Computed properties of Y3Sc5O4 (C2)

Y3Sc5O4 was derived from Sc2O (I41/amd; itself a constructed crystal) by replacing 37.5% of the Sc by Y in an ordered pattern.

Structure relaxed by r2SCAN in a DFT program. Relaxed separately: the hybrid HSE06 and PBEsol.

Computing times, on virtual CPUs of a shared AMD EPYC server
Method | k-points | One run
r2SCAN | 6×6×5 | 2.4 min on 1 CPU
PBEsol | 6×6×5 | 92 s on 1 CPU
HSE06 | 6×6×5 | 2 min on 6 CPUs
One run is the wall time to compute the 12-atom cell from scratch, at fixed geometry with those k-points, plus any analysis of its bands, orbitals and charges, which differs between methods.

HSE06 tends to make a metal's bands too wide and its moments too large, so a GGA is often nearer to measurement. The density of states is a broadened average over interpolated bands, and can be 20% or more from the value at the Fermi level itself.

Formation energy (eV/atom): r2SCAN gives −2.084, HSE06 gives −1.974, PBEsol gives −2.007
Volume per atom (Å³): r2SCAN gives 17.34, HSE06 gives 17.29, PBEsol gives 16.82
Bulk modulus (GPa): PBEsol gives 104
Density of states within 0.4 eV of E_F (states/eV per atom): r2SCAN gives 0.62, HSE06 gives 0.40, PBEsol gives 0.74
Shear modulus (GPa): PBEsol gives 60
Debye temperature from elasticity (K): PBEsol gives 468

It has no band gap in r2SCAN, and the states at the Fermi level are mainly Sc d and Y d. It has none in HSE06 either.

At 0 K, r2SCAN finds no imaginary vibration at the zone centre. Its r2SCAN energy of mixing from Sc2O and Y2O in the I41/amd structure is +48 meV/atom.

Monoclinic, C2 (No. 5), with a = 6.417 Å, b = 10.124 Å, c = 6.412 Å, β = 92.7°
O 4c (0.234, 0.2545, 0.244), 2a (0, 0.4919, 0), 2b (0, 0.0051, 1/2)
Sc 2b (0, 0.2311, 1/2), 2a (0, 0.7284, 0), 4c (0.240, 0.4830, 0.257), 2a (0, 0.2669, 0)
Y 4c (0.240, 0.0179, 0.240), 2b (0, 0.7659, 1/2)